Relaxed surfaces of ZnIn2Se4 (I-4)

Miller indices refer to the conventional cell with roughly a = 5.8 Å, c = 11.4 Å. A slab's termination, or an adsorbate's site, needn't be the most stable one. Unless it was free, the lattice is the bulk crystal's, which may come from another functional.

A (100) slab with H added as an adsorbate (1 H, 6 In, 12 Se and 3 Zn atoms, net moment 1 μB), relaxed in r2SCAN+rVV10 with the first 12 atoms held:
22
Lattice="5.7029 0 0 0 11.5338 0 0 0 23.29" pbc="T T F"
Se 4.362 10.214 5.846
Se 1.545 7.065 5.895
In 0.02 8.533 7.218
Zn 2.522 6.208 7.805
In 3.205 11.045 7.869
Se 1.369 4.26 8.736
Se 4.445 1.571 8.837
Se 4.183 7.354 9.06
Se 1.315 10.003 9.15
Zn 0 0.151 10.395
In 2.851 2.918 10.395
In 0 5.735 10.395
Se 1.509 7.403 11.623
Se 4.236 10.159 11.605
Se 1.263 1.563 11.94
Se 4.316 4.329 12.1
Zn 3.18 6.314 12.874
In 2.998 0.133 13.343
In 0.038 8.841 13.263
H 3.962 1.204 14.29
Se 3.968 7.575 14.703
Se 1.821 9.843 14.827

A (100) slab with H added as an adsorbate (1 H, 6 In, 12 Se and 3 Zn atoms), relaxed in r2SCAN+rVV10 with the first 12 atoms held:
22
Lattice="5.7029 0 0 0 11.5338 0 0 0 23.29" pbc="T T F"
Se 4.362 10.214 5.846
Se 1.545 7.065 5.895
In 0.02 8.533 7.218
Zn 2.522 6.208 7.805
In 3.205 11.045 7.869
Se 1.369 4.26 8.736
Se 4.445 1.571 8.837
Se 4.183 7.354 9.06
Se 1.315 10.003 9.15
Zn 0 0.151 10.395
In 2.851 2.918 10.395
In 0 5.735 10.395
Se 4.225 10.139 11.622
Se 1.521 7.4 11.669
Se 1.221 1.619 11.924
Se 4.343 4.287 12.094
Zn 3.181 6.24 12.84
In 0.099 8.936 13.284
In 2.984 0.187 13.398
Se 4.203 7.31 14.715
H 3.144 8.411 14.8
Se 1.588 10.108 14.953

A (100) slab with H added as an adsorbate (1 H, 6 In, 12 Se and 3 Zn atoms, net moment 1 μB), relaxed in r2SCAN+rVV10 with the first 12 atoms held:
22
Lattice="5.7029 0 0 0 11.5338 0 0 0 23.29" pbc="T T F"
Se 4.362 10.214 5.846
Se 1.545 7.065 5.895
In 0.02 8.533 7.218
Zn 2.522 6.208 7.805
In 3.205 11.045 7.869
Se 1.369 4.26 8.736
Se 4.445 1.571 8.837
Se 4.183 7.354 9.06
Se 1.315 10.003 9.15
Zn 0 0.151 10.395
In 2.851 2.918 10.395
In 0 5.735 10.395
Se 4.436 9.992 11.613
Se 1.601 7.256 11.702
Se 1.242 1.538 12.003
Se 4.338 4.268 12.032
In 2.467 10.98 12.804
Zn 2.599 5.639 13.357
In 5.629 8.323 13.352
H 1.653 4.642 14.069
Se 3.805 7.305 14.794
Se 1.7 9.65 14.806

A (100) slab (6 In, 12 Se and 3 Zn atoms), relaxed in r2SCAN+rVV10 with the first 12 atoms held:
21
Lattice="5.7029 0 0 0 11.5338 0 0 0 23.29" pbc="T T F"
Se 4.362 10.214 5.846
Se 1.545 7.065 5.895
In 0.02 8.533 7.218
Zn 2.522 6.208 7.805
In 3.205 11.045 7.869
Se 1.369 4.26 8.736
Se 4.445 1.571 8.837
Se 4.183 7.354 9.06
Se 1.315 10.003 9.15
Zn 0 0.151 10.395
In 2.851 2.918 10.395
In 0 5.735 10.395
Se 4.393 9.999 11.646
Se 1.527 7.358 11.725
Se 1.254 1.574 11.952
Se 4.334 4.26 12.049
In 2.494 11.045 12.908
Zn 3.18 6.211 12.985
In 5.681 8.524 13.571
Se 4.187 7.028 14.897
Se 1.349 10.204 14.935
